Relaxed structures: amorphous SiO2/HfO2 with an oxide layer of 75% Mo and 25% Sm

Each slab has the added oxide between SiO2 below and HfO2 above. Learned potentials melted, quenched and relaxed it. DFT then relaxed only its middle, for up to 12 steps.

A slab (Hf24Mo6O117Si24Sm2), relaxed in r2SCAN:
173
Lattice="10.5 0 0 0 10.5 0 0 0 31" pbc="T T F"
O 3.696 0.195 5.489
O 1.957 2.213 5.527
O 0.95 10.071 5.576
O 6.264 9.827 5.689
Si 2.177 0.62 5.949
O 7.103 7.134 5.862
O 8.821 9.131 5.872
O 6.562 4.452 5.957
O 1.336 4.87 6.043
O 9.173 5.46 5.953
O 0.394 7.495 6.204
Si 5.102 0.3 6.345
O 3.919 3.954 6.301
Si 7.304 8.705 6.317
Si 2.313 3.588 6.393
Si 7.601 5.665 6.399
Si 10.387 9.056 6.36
O 5.554 1.892 6.465
Si 0.138 5.901 6.554
Si 5.445 3.518 6.759
O 2.238 0.575 7.557
O 4.855 10.169 7.83
O 2.057 3.175 7.94
O 6.982 8.707 7.93
O 10.259 9.547 7.902
O 7.612 5.646 8.022
O 0.058 5.784 8.168
O 5.776 3.847 8.349
Si 1.889 1.726 8.625
O 4.657 7.613 8.735
Si 5.565 8.991 8.695
O 0.335 1.472 9.021
Si 6.919 4.729 9.153
Si 10.296 10.442 9.231
O 8.735 0.042 9.723
Si 0.273 5.935 9.737
O 2.976 1.593 9.801
O 6.062 9.915 9.935
O 1.043 7.331 10.04
O 7.794 3.748 10.084
O 6.111 5.736 10.098
Si 4.872 6.748 10.166
O 1.209 4.759 10.335
O 3.553 5.925 10.511
O 0.613 9.802 10.482
O 9.375 5.936 10.567
Si 7.401 10.49 10.65
O 7.201 1.485 11.249
Si 0.816 8.389 11.249
Si 2.488 5.009 11.306
O 5.293 7.803 11.331
Si 3.188 1.936 11.351
Si 7.962 2.891 11.452
O 3.052 3.542 11.619
O 9.576 2.603 11.674
O 7.535 9.422 11.851
O 1.811 1.277 12.083
Si 9.107 6.547 12.06
O 10.025 7.882 12.106
O 4.304 1.333 12.264
O 7.551 6.889 12.26
Si 6.59 8.183 12.258
O 2.048 8.416 12.304
O 2.021 5.806 12.646
O 7.551 3.667 12.817
Mo 0.206 1.724 12.859
O 9.411 5.449 13.225
O 10.014 0.292 13.466
O 6.021 8.53 13.713
Mo 2.178 7.28 13.875
Si 8.283 4.549 14.005
O 0.809 2.65 14.19
Sm 3.313 1.745 14.266
O 4.124 3.721 14.402
O 4.936 6.189 14.351
O 0.751 7.701 14.61
O 3.558 8.291 14.663
Si 5.138 7.738 14.772
O 7.331 5.366 15.001
Si 4.039 5.08 15.174
O 2.578 5.918 15.175
O 8.857 3.605 15.258
O 2.14 0 15.551
O 5 1.013 15.649
O 5.643 7.918 16.247
O 2.637 2.8 16.396
O 6.37 3.051 16.696
Mo 7.695 4.239 16.684
O 4.257 5.041 16.802
Mo 5.255 1.478 17.313
Mo 1.978 10.447 17.284
O 7.205 5.82 17.471
Sm 3.219 6.979 17.617
O 0.597 0.805 17.673
O 6.429 0.446 17.889
O 3.641 0.545 17.89
Mo 2.824 3.637 17.897
O 1.889 5.128 17.977
Hf 6.731 7.71 17.997
O 1.752 8.753 18.006
O 8.636 3.722 18.065
O 8.191 8.881 18.428
O 4.564 2.922 18.517
O 4.844 8.184 18.577
O 1.899 2.542 18.924
O 2.95 7.049 19.98
O 6.777 2.294 20.094
O 6.641 4.809 20.095
O 10.1 7.396 20.113
O 6.812 7.513 20.107
O 9.982 2.235 20.153
O 10.171 4.735 20.188
Hf 8.411 3.611 20.347
O 3.156 4.288 20.283
Hf 1.401 8.517 20.298
Hf 8.597 8.755 20.391
Hf 5.102 3.555 20.53
Hf 4.575 8.748 20.476
Hf 1.184 3.475 20.626
O 2.902 9.73 20.583
O 10.496 9.905 20.567
O 5.826 10.159 20.711
O 8.296 10.331 21.63
Hf 10.024 1.01 21.702
Hf 6.662 1.091 21.705
Hf 3.121 5.959 21.733
Hf 10.113 6.125 21.714
Hf 6.686 6.186 21.673
O 8.366 5.012 21.888
O 4.944 5.054 21.934
O 1.368 4.995 22.026
O 1.194 2.2 22.121
O 5.043 2.33 22.088
O 8.394 2.354 22.142
O 8.415 7.544 22.134
O 1.393 7.562 22.096
O 4.809 7.551 22.084
O 3.118 1.114 23.815
O 6.622 1.114 23.815
O 10.121 1.114 23.816
O 3.125 6.365 23.815
O 6.627 6.364 23.811
O 10.123 6.363 23.814
O 3.126 3.641 24.015
O 6.628 3.643 24.012
O 10.126 3.642 24.013
O 3.125 8.893 24.009
O 6.624 8.892 24.006
O 10.126 8.892 24.009
Hf 1.375 2.53 24.3
Hf 4.878 2.532 24.299
Hf 8.375 2.529 24.301
Hf 1.375 7.781 24.296
Hf 4.874 7.78 24.294
Hf 8.375 7.78 24.294
Hf 3.126 5.116 25.401
Hf 6.628 5.119 25.399
Hf 10.126 5.116 25.401
Hf 3.124 10.367 25.399
Hf 6.623 10.364 25.398
Hf 10.123 10.366 25.399
O 1.372 1.161 25.773
O 4.872 1.163 25.771
O 8.373 1.163 25.776
O 1.375 3.97 25.829
O 4.879 3.972 25.826
O 8.376 3.973 25.826
O 1.376 6.411 25.769
O 4.878 6.412 25.768
O 8.375 6.415 25.772
O 1.374 9.221 25.821
O 4.875 9.22 25.822
O 8.372 9.222 25.818

A slab (Hf24Mo6O117Si24Sm2), relaxed in r2SCAN:
173
Lattice="10.5 0 0 0 10.5 0 0 0 31" pbc="T T F"
O 8.274 3.358 5.472
O 6.327 1.685 5.553
O 5.627 4.313 5.787
O 10.084 5.055 5.881
O 4.597 10.316 5.913
O 1.891 0.118 6.012
Si 6.782 3.162 6.044
O 0.167 2.249 6.186
Si 9.652 3.538 6.328
O 1.067 7.062 6.334
O 9.786 10.264 6.313
O 9.02 7.674 6.354
O 7.184 9.766 6.416
Si 5.993 0.391 6.481
O 3.303 5.57 6.629
O 3.271 8.268 6.553
Si 3.222 9.884 6.634
Si 0.534 0.724 6.716
Si 10.114 6.482 6.691
Si 8.67 9.215 6.844
Si 2.508 6.942 7.046
Si 4.653 4.762 7.053
O 6.888 3.154 7.672
O 4.352 3.371 7.89
O 9.363 3.619 7.911
O 5.704 0.952 8.005
O 5.41 5.811 8.019
O 3.261 10.345 8.186
O 0.81 0.624 8.345
O 9.987 6.098 8.283
Si 5.638 2.513 8.478
O 8.748 9.251 8.466
O 2.224 7.022 8.638
Si 9.175 4.836 8.95
O 6.569 7.898 8.963
Si 2.168 0.381 9.235
O 7.698 5.417 9.214
Si 6.348 6.304 9.219
Si 7.642 8.93 9.617
Si 1.808 7.879 9.964
O 1.657 9.499 9.983
O 5.432 2.585 10.064
O 2.932 1.413 10.207
O 6.801 10.208 10.197
O 10.007 4.657 10.358
O 0.509 7.151 10.599
O 5.842 5.901 10.736
O 3.046 7.581 10.906
O 8.268 8.22 10.929
Si 4.233 2.004 11.021
Si 0.371 5.687 11.293
O 1.886 5.144 11.639
O 5.097 8.731 11.572
Si 5.97 10.078 11.6
O 5.052 0.881 11.885
O 3.643 3.156 11.953
Si 6.519 5.497 12.208
Si 3.767 8.097 12.223
O 7.656 4.381 12.423
Si 7.826 8.289 12.506
O 10.123 5.936 12.718
Mo 3.401 4.878 12.763
O 6.987 6.94 12.843
O 7.057 9.721 12.759
O 5.298 4.778 13.052
O 3.772 6.71 13.066
O 3.14 9.254 13.155
O 9.154 8.364 13.385
O 9.213 1.459 13.729
Si 10.179 7.181 13.753
O 1.147 7.793 13.796
O 0.962 10.463 13.869
Sm 7.682 2.918 14.081
O 2.711 4.472 14.21
Si 1.906 9.178 14.221
Si 0.041 1.092 14.539
O 0.896 2.47 14.826
O 9.676 6.691 15.207
O 5.964 2.191 15.628
O 2.32 9.098 15.745
O 6.039 8.362 15.794
O 10.178 0.477 16.1
O 8.815 2.736 16.169
Mo 1.732 2.843 16.502
O 2.649 1.343 16.573
O 0.536 4.687 16.559
O 2.948 3.975 16.728
Mo 10.069 6.079 16.899
O 7.56 0.249 16.968
Mo 8.967 1.324 17.224
Mo 5.837 1.704 17.306
Mo 5.965 8.694 17.436
O 5.061 10.459 17.398
O 8.616 5.494 17.53
Sm 2.779 9.863 17.688
O 0.615 2.467 17.925
O 7.283 2.527 18.045
O 4.542 2.569 18.036
O 0.442 7.234 17.997
O 4.401 7.951 17.985
O 7.435 7.947 18.058
O 9.234 1.156 19.027
O 2.518 1.068 19.661
O 5.882 1.159 19.804
O 2.351 8.926 19.771
O 2.429 3.61 19.922
O 2.435 6.423 19.907
O 5.901 6.449 19.928
O 9.369 6.361 19.95
O 9.421 8.869 19.923
O 5.892 8.976 19.86
Hf 0.749 2.453 20.022
O 9.413 3.5 19.993
O 5.897 3.646 20.039
Hf 0.616 7.482 20.135
Hf 4.165 2.378 20.223
Hf 7.589 2.453 20.17
Hf 4.166 7.52 20.202
Hf 7.677 7.548 20.195
O 0.532 0.849 21.259
Hf 2.394 10.238 21.335
O 7.796 0.857 21.414
Hf 2.41 5.004 21.426
Hf 9.404 4.958 21.437
Hf 9.417 10.112 21.437
Hf 5.914 10.269 21.358
Hf 5.91 5.049 21.459
O 4.135 0.871 21.626
O 0.652 6.101 21.657
O 4.153 6.126 21.712
O 7.659 6.115 21.704
O 0.696 3.57 21.836
O 0.701 8.838 21.841
O 4.111 8.848 21.792
O 7.628 8.836 21.85
O 4.122 3.591 21.886
O 7.655 3.589 21.889
O 2.404 4.729 23.534
O 5.906 4.734 23.535
O 9.397 4.734 23.536
O 2.404 9.978 23.529
O 5.905 9.982 23.53
O 9.396 9.982 23.53
O 2.407 2.203 23.724
O 5.909 2.205 23.73
O 9.407 2.206 23.728
O 2.407 7.452 23.726
O 5.907 7.455 23.73
O 9.405 7.455 23.728
Hf 0.657 3.318 24.016
Hf 4.157 3.318 24.016
Hf 7.657 3.323 24.019
Hf 0.657 8.567 24.012
Hf 4.159 8.567 24.013
Hf 7.656 8.572 24.016
Hf 2.407 0.731 25.112
Hf 5.908 0.732 25.116
Hf 9.406 0.733 25.114
Hf 2.407 5.982 25.116
Hf 5.908 5.983 25.12
Hf 9.405 5.984 25.119
O 0.658 1.878 25.541
O 4.156 1.878 25.542
O 7.658 1.88 25.542
O 0.655 4.688 25.487
O 4.157 4.687 25.489
O 7.654 4.689 25.497
O 0.657 7.13 25.542
O 4.156 7.13 25.543
O 7.658 7.131 25.544
O 0.654 9.937 25.482
O 4.156 9.937 25.484
O 7.655 9.939 25.492

A slab (Hf24Mo6O117Si24Sm2), relaxed in r2SCAN:
173
Lattice="10.5 0 0 0 10.5 0 0 0 31" pbc="T T F"
O 10.432 10.447 5.226
O 2.629 0.649 5.326
O 0.204 5.222 5.324
O 7.85 9.579 5.349
O 2.8 4.302 5.443
O 0.784 2.546 5.504
O 8.093 5.905 5.515
O 5.471 4.987 5.555
O 6.049 7.687 5.708
O 9.876 7.841 5.677
O 5.212 10.276 5.723
Si 1.084 0.961 5.807
Si 1.238 4.073 5.905
Si 9.383 9.387 5.919
O 4.524 2.376 6.039
Si 6.55 6.152 6.022
Si 9.622 6.257 6.024
Si 4.257 4.004 6.138
Si 6.425 9.243 6.107
Si 4.026 0.804 6.195
O 1.032 0.646 7.395
O 1.184 4.244 7.517
O 9.28 9.691 7.524
O 6.723 6.075 7.616
O 9.85 6.064 7.643
O 3.598 0.367 7.728
O 4.113 4.438 7.696
O 6.734 9.429 7.709
Si 2.177 0.593 8.517
Si 0.467 5.274 8.537
Si 8.024 10.09 8.472
O 7.815 1.216 8.563
O 5.628 2.714 8.842
Si 4.715 3.998 9.131
Si 6.466 6.364 9.191
O 2.064 1.932 9.336
O 1.643 6.212 9.261
O 1.951 9.78 9.423
O 5.56 7.681 9.528
Si 6.643 1.724 9.594
O 10.417 4.402 9.819
O 5.659 5.103 9.765
O 10.193 8.143 9.784
O 8.054 9.562 9.992
O 5.711 0.478 10.052
O 7.755 6.434 10.204
O 3.579 3.729 10.273
Si 0.98 8.962 10.372
Si 2.726 2.436 10.711
Si 2.176 6.487 10.806
O 7.254 2.418 10.91
Si 9.201 8.907 10.882
O 3.76 6.613 11.016
Si 4.918 7.762 11.04
Si 0.442 4.182 11.348
O 1.743 7.956 11.318
O 10.489 9.917 11.311
O 3.554 1.256 11.384
Si 4.903 0.319 11.453
O 4.455 9.254 11.489
O 1.375 2.817 11.563
O 1.437 5.392 11.755
Si 7.577 6.767 11.822
O 6.072 7.294 12.072
O 8.675 7.959 12.06
O 9.708 3.918 12.324
Si 7.302 1.698 12.408
O 8.534 0.715 12.493
O 5.853 0.94 12.606
O 7.836 5.568 12.845
Sm 0.17 1.068 13.062
Si 8.531 4.237 13.447
O 7.535 2.951 13.454
O 2.297 0.431 13.636
O 2.215 8.195 14.313
O 0.536 2.84 14.353
Mo 2.678 9.775 14.929
O 10.26 10.34 14.862
O 9.118 4.461 14.951
O 4.327 9.811 15.119
O 4.743 3.556 15.355
Mo 10.49 3.412 15.936
Sm 1.53 6.736 16.077
O 10.025 7.896 16.201
O 1.345 4.393 16.37
O 3.746 7.053 16.452
Mo 9.823 9.625 16.453
O 1.801 9.867 16.58
O 8.171 9.903 16.599
O 0.182 1.844 16.743
O 2.811 1.876 16.74
Mo 4.404 2.732 16.783
O 5.595 1.478 17.235
O 9.297 3.804 17.643
O 5.6 9.009 17.675
Mo 4.799 7.427 17.816
O 5.972 6.22 17.983
Hf 1.712 0.863 18.136
O 4.285 3.798 18.186
O 1.422 6.82 18.16
O 10.35 10.18 18.242
Hf 5.487 0.21 18.859
O 3.339 10.31 19.001
Mo 9.815 3.701 19.338
O 0.881 4.497 19.299
O 3.771 7.634 19.331
O 0.225 1.843 19.412
O 7.327 10.287 19.414
O 2.549 2.061 19.693
Hf 9.208 0.41 19.909
Hf 2.014 6.452 19.912
O 5.496 1.875 20.137
O 8.402 2.362 20.103
O 8.857 4.969 20.159
Hf 4.038 3.312 20.268
O 3.688 5.287 20.319
O 1.504 8.533 20.371
O 8.996 8.89 20.467
O 5.273 9.667 20.727
Hf 3.335 9.23 20.816
O 6.327 7.133 20.918
O 0.496 6.463 21.238
Hf 7.067 8.931 21.21
Hf 1.342 1.878 21.398
O 0.045 0.18 21.464
O 0.086 3.439 21.546
Hf 6.996 2.479 21.623
O 5.554 3.999 21.571
Hf 10.489 8.457 21.662
Hf 5.048 5.977 21.758
O 7.756 0.458 21.948
O 3.379 7.322 21.905
O 2.686 0.24 21.982
O 2.83 3.285 21.955
Hf 9.654 5.108 22.046
O 8.906 7.205 22.353
O 8.132 3.73 22.573
O 6.64 8.953 23.337
O 6.374 5.961 23.491
O 1.204 8.742 23.531
O 1.32 1.864 23.631
O 1.303 5.47 23.594
O 6.657 2.035 23.744
O 3.923 5.539 23.746
O 3.845 9.001 23.687
O 3.862 1.882 23.832
Hf 7.849 0.195 23.98
Hf 3.022 3.746 23.974
O 9.117 5.239 24.036
Hf 2.816 7.201 23.992
Hf 2.734 0.197 24.056
Hf 8.058 7.066 24.163
O 9.093 9.091 24.207
O 9.168 1.607 24.632
Hf 7.97 3.544 25.122
Hf 5.332 8.973 25.101
Hf 0.196 5.425 25.22
Hf 5.452 5.674 25.255
Hf 0.255 8.766 25.257
Hf 5.384 1.787 25.353
Hf 0.429 2.087 25.353
O 4.609 3.751 25.424
O 6.628 0.01 25.549
O 1.693 3.75 25.499
O 6.681 7.503 25.537
O 1.502 7.177 25.561
O 4.189 7.291 25.59
O 4.078 0.134 25.663
O 1.101 0.162 25.706
O 9.562 7.117 25.68
O 7.141 5.03 26.041
O 9.78 3.697 26.061
O 6.91 2.478 26.361

A slab (Hf24Mo6O117Si24Sm2), relaxed in r2SCAN:
173
Lattice="10.5 0 0 0 10.5 0 0 0 30" pbc="T T F"
O 8.019 7.15 5.019
O 6.321 9.27 5.124
O 5.318 6.712 5.27
O 4.869 4.063 5.411
O 8.17 0.663 5.474
O 5.598 1.404 5.646
Si 6.573 7.713 5.597
O 0.346 6.641 5.666
O 3.066 2.214 5.824
Si 6.651 0.181 5.911
O 2.818 5.676 5.917
Si 4.449 5.534 6.011
O 0.367 1.914 6.062
Si 4.62 2.615 6.144
Si 9.285 6.987 6.057
O 8.524 3.012 6.243
Si 9.27 1.555 6.339
O 1.88 10.378 6.389
Si 1.857 1.486 6.621
Si 1.638 6.504 6.668
O 9.398 8.479 6.71
O 8.886 5.684 6.94
O 2.342 7.92 6.988
O 6.735 7.722 7.216
Si 8.494 4.187 7.356
O 6.513 10.289 7.509
O 4.791 5.529 7.606
Si 1.972 9.331 7.622
O 9.37 0.597 7.662
O 4.869 2.918 7.745
Si 9.541 9.507 7.966
O 7.057 4.287 8.056
O 1.124 5.967 8.134
O 2.27 1.735 8.209
Si 6.81 8.898 8.326
O 9.59 3.572 8.384
Si 5.484 4.293 8.401
O 0.569 9.319 8.459
O 3.149 9.835 8.614
O 8.334 9.043 8.935
Si 2.923 0.783 9.377
Si 1.383 5.627 9.703
O 5.9 8.678 9.652
O 4.38 1.274 9.913
Si 10.003 3.585 9.912
O 5.218 4.386 9.941
O 1.055 4.046 9.975
O 2.845 5.931 10.255
O 9.702 2.14 10.53
O 1.819 0.647 10.595
O 7.167 1.133 10.699
O 9.117 4.646 10.723
O 0.402 6.491 10.672
Si 5.543 1.202 11.059
Si 5.387 8.684 11.21
O 4 7.882 11.305
Si 8.562 1.487 11.495
Si 5.422 4.248 11.505
Si 9.726 5.875 11.6
Si 3.313 6.464 11.727
O 8.573 6.991 11.687
O 5.279 10.236 11.739
O 5.382 2.65 11.855
O 9.585 0.293 12.033
O 6.704 5.098 12.004
O 4.275 5.163 12.238
Mo 0.951 0.663 12.298
O 6.286 7.828 12.257
Si 7.265 6.578 12.521
O 2.239 2.1 12.642
O 8.137 2.523 12.651
O 1.548 9.746 12.926
O 2.386 6.668 12.983
O 10.008 5.351 13.101
O 0.449 1.496 14.002
O 7.499 6.247 14.079
Si 7.74 2.614 14.229
Mo 2.267 2.475 14.504
O 6.33 3.236 14.617
Sm 5.217 5.111 14.624
O 3.053 4.083 14.665
O 10.091 7.467 14.843
O 8.114 1.179 14.874
Mo 9.473 5.86 14.943
O 3.359 1.327 15.025
O 8.808 3.568 15.093
Sm 2.032 6.933 15.144
O 4.444 7.028 15.621
O 0.507 5.192 15.683
Hf 9.769 1.672 15.844
O 1.116 2.682 16.037
O 2.024 8.992 16.041
O 8.462 5.766 16.388
O 10.314 10.413 16.589
O 5.742 5.042 16.811
Hf 7.509 4.025 17.081
O 2.571 6.017 17.187
Mo 4.941 6.845 17.409
Mo 1.304 9.798 17.423
Hf 1.604 4.229 17.469
O 9.054 2.47 17.557
O 6.441 7.559 17.572
O 2.467 0.537 17.806
O 6.376 2.315 17.759
O 3.201 3.312 17.944
O 3.923 8.124 18.247
O 1.105 8.391 18.591
O 7.903 4.79 18.759
O 0.353 0.223 19.126
O 7.749 0.306 19.145
O 4.677 0.46 19.139
O 0.898 2.824 19.064
O 1.024 5.446 19.055
O 4.338 5.833 19.095
Mo 6.263 1.52 19.333
Hf 2.511 6.885 19.261
Hf 2.971 1.948 19.434
Hf 9.561 1.755 19.496
O 4.884 2.783 20.001
O 7.422 2.631 20.202
O 2.62 8.486 20.625
O 6.066 8.516 20.581
O 9.507 8.494 20.632
Hf 0.842 4.336 20.728
Hf 4.355 4.609 20.712
Hf 8.053 4.623 20.722
Hf 0.68 9.507 20.681
Hf 4.39 9.592 20.709
Hf 7.792 9.49 20.773
O 9.662 3.227 20.853
O 2.634 3.347 20.875
O 2.683 0.544 21.042
O 2.627 5.84 21.112
O 6.118 0.501 21.201
O 9.562 0.512 21.202
O 6.178 5.383 21.187
O 9.669 5.701 21.202
O 0.876 4.572 22.822
O 4.372 4.574 22.824
O 7.881 4.576 22.824
O 0.871 9.823 22.816
O 4.381 9.824 22.817
O 7.876 9.825 22.817
O 0.88 1.851 23.005
O 4.375 1.852 23.01
O 7.877 1.851 23.01
O 0.877 7.098 23.014
O 4.376 7.1 23.012
O 7.874 7.1 23.012
Hf 2.626 0.734 23.296
Hf 6.126 0.734 23.298
Hf 9.628 0.732 23.297
Hf 2.626 5.981 23.307
Hf 6.125 5.984 23.304
Hf 9.626 5.981 23.307
Hf 0.879 3.316 24.403
Hf 4.375 3.317 24.405
Hf 7.879 3.317 24.403
Hf 0.876 8.567 24.401
Hf 4.377 8.568 24.401
Hf 7.876 8.571 24.402
O 2.626 2.164 24.83
O 6.126 2.17 24.826
O 9.63 2.167 24.823
O 2.622 4.607 24.78
O 6.126 4.61 24.775
O 9.631 4.609 24.781
O 2.628 7.417 24.833
O 6.125 7.42 24.83
O 9.624 7.42 24.829
O 2.624 9.858 24.764
O 6.128 9.863 24.773
O 9.625 9.861 24.772

A slab (Hf24Mo6O117Si24Sm2), relaxed in r2SCAN:
173
Lattice="10.5 0 0 0 10.5 0 0 0 31" pbc="T T F"
O 5.676 0.878 5.382
O 5.989 3.707 5.514
O 4.788 8.552 5.598
O 7.83 5.786 5.79
O 5.156 6.067 6.144
O -0.001 6.681 6.237
Si 5.198 10.013 6.201
Si 5.959 2.256 6.264
Si 6.423 5.077 6.29
O 2.629 6.923 6.276
Si 4.192 7.309 6.504
Si 8.938 6.659 6.644
O 8.448 8.192 6.637
O 2.158 2.069 6.658
O 1.403 4.589 6.654
O 8.978 0.225 6.872
O 7.445 2.252 6.887
O 3.774 10.405 6.87
Si 1.363 6.176 6.977
O 10.113 2.678 7.18
O 6.44 9.789 7.222
Si 1.163 3.161 7.34
O 4.737 2.256 7.364
Si 8.029 9.513 7.43
Si 3.377 1.341 7.454
Si 8.837 1.728 7.485
O 6.666 4.734 7.884
O 4.245 7.67 8.101
O 8.926 6.031 8.155
O 1.363 6.406 8.604
O 6.693 7.176 8.725
Si 7.486 5.762 8.838
O 1.645 3.34 8.896
O 2.813 1.052 8.951
O 8.263 9.516 9.04
O 8.643 1.626 9.092
Si 5.213 7.354 9.342
Si 2.296 2.251 9.915
Si 8.234 0.319 9.995
Si 0.973 6.646 10.134
O 0.107 8.012 10.215
O 4.69 6.164 10.305
O 5.341 8.655 10.326
O 7.629 5.405 10.396
O 6.8 0.521 10.674
O 3.436 3.031 10.768
O 0.14 5.392 10.807
O 1.22 1.639 10.956
O 2.281 6.785 11.039
O 9.277 10.254 11.12
Si 9.651 8.678 11.333
O 6.82 2.968 11.463
O 8.377 7.686 11.521
Si 3.746 6.445 11.62
Si 7.73 6.213 11.802
Si 5.061 9.089 11.868
O 4.615 0.132 11.995
Mo 6.111 1.584 12.127
Si 10.28 4.835 12.271
O 10.225 3.237 12.418
Si 3.541 3.449 12.353
O 4.144 7.823 12.418
Si 0.9 2.104 12.475
O 3.678 5.069 12.49
O 10.479 8.732 12.724
O 8.83 5.382 12.76
O 6.501 6.212 12.797
O 6.38 9.073 12.912
O 4.764 2.639 13.006
O 2.174 2.918 13.061
O 0.48 0.847 13.371
O 7.183 1.083 13.409
O 0.833 5.51 13.36
Si 0.073 9.865 13.877
Mo 7.226 9.604 14.461
O 9.073 9.974 14.553
O 1.212 9.274 14.847
Sm 7.275 5.825 14.867
Mo 0.682 5.912 15.152
O 7.227 7.987 15.194
O 9.597 6.564 15.364
O 4.892 5.84 15.533
O 6.273 10.422 15.578
O 3.431 2.821 15.7
O 0.637 4.434 15.936
O 2.062 6.959 15.904
Hf 2.069 9.179 16.598
O 0.455 0.284 16.774
Mo 3.838 6.265 16.84
O 3.209 0.309 16.913
O 7.367 5.174 17.1
Mo 3.236 2.098 17.201
O 2.917 4.936 17.346
O 3.754 8.114 17.323
O 8.665 9.279 17.585
O 1.718 2.571 18.08
Mo 9.915 10.311 18.098
O 5.149 6.094 18.244
O 0.973 8.814 18.209
O 4.629 2.49 18.268
Si 6.69 5.53 18.461
O 9.168 1.345 18.709
O 7.195 6.793 19.405
Sm 4.909 8.133 19.556
O 6.661 4.393 19.694
O 2.916 6.908 19.812
O 10.155 4.232 19.912
O 3.116 9.508 19.923
Hf 1.518 3.202 20.02
O 3.306 4.273 20.038
O 10.192 7.058 20.004
O 6.853 9.416 19.991
O 10.02 9.611 19.979
O 6.749 1.893 20.108
Hf 1.467 8.183 20.194
Hf 8.635 2.718 20.303
Hf 4.869 2.82 20.329
Hf 8.461 8.132 20.299
O 2.938 1.81 20.539
O 0.192 1.862 20.773
O 5.068 6.624 21.341
Hf 3.198 5.676 21.449
Hf 3.365 0.107 21.543
Hf 6.694 0.265 21.473
Hf 6.706 5.497 21.527
Hf 10.217 5.583 21.471
Hf 10.111 0.22 21.651
O 4.996 1.364 21.742
O 8.367 6.684 21.744
O 8.45 1.367 21.788
O 1.432 6.777 21.804
O 8.426 4.101 21.898
O 1.452 4.224 21.906
O 1.435 9.609 21.917
O 5.103 4.11 21.961
O 8.499 9.343 22.011
O 4.982 9.391 21.954
O 3.221 0.047 23.637
O 6.721 0.051 23.638
O 10.214 0.052 23.638
O 3.222 5.297 23.636
O 6.72 5.3 23.636
O 10.213 5.301 23.637
O 3.226 2.771 23.828
O 6.726 2.774 23.834
O 10.225 2.776 23.834
O 3.227 8.022 23.829
O 6.727 8.025 23.834
O 10.225 8.026 23.834
Hf 1.476 3.888 24.12
Hf 4.976 3.889 24.121
Hf 8.474 3.891 24.123
Hf 1.476 9.138 24.121
Hf 4.977 9.138 24.122
Hf 8.475 9.141 24.125
Hf 3.226 1.302 25.221
Hf 6.726 1.303 25.223
Hf 10.225 1.305 25.223
Hf 3.226 6.551 25.219
Hf 6.726 6.552 25.222
Hf 10.225 6.554 25.222
O 1.472 0.009 25.59
O 4.976 0.009 25.593
O 8.471 0.012 25.598
O 1.478 2.45 25.647
O 4.974 2.45 25.648
O 8.477 2.454 25.649
O 1.472 5.259 25.588
O 4.975 5.258 25.592
O 8.471 5.261 25.595
O 1.478 7.699 25.646
O 4.975 7.7 25.648
O 8.477 7.703 25.65
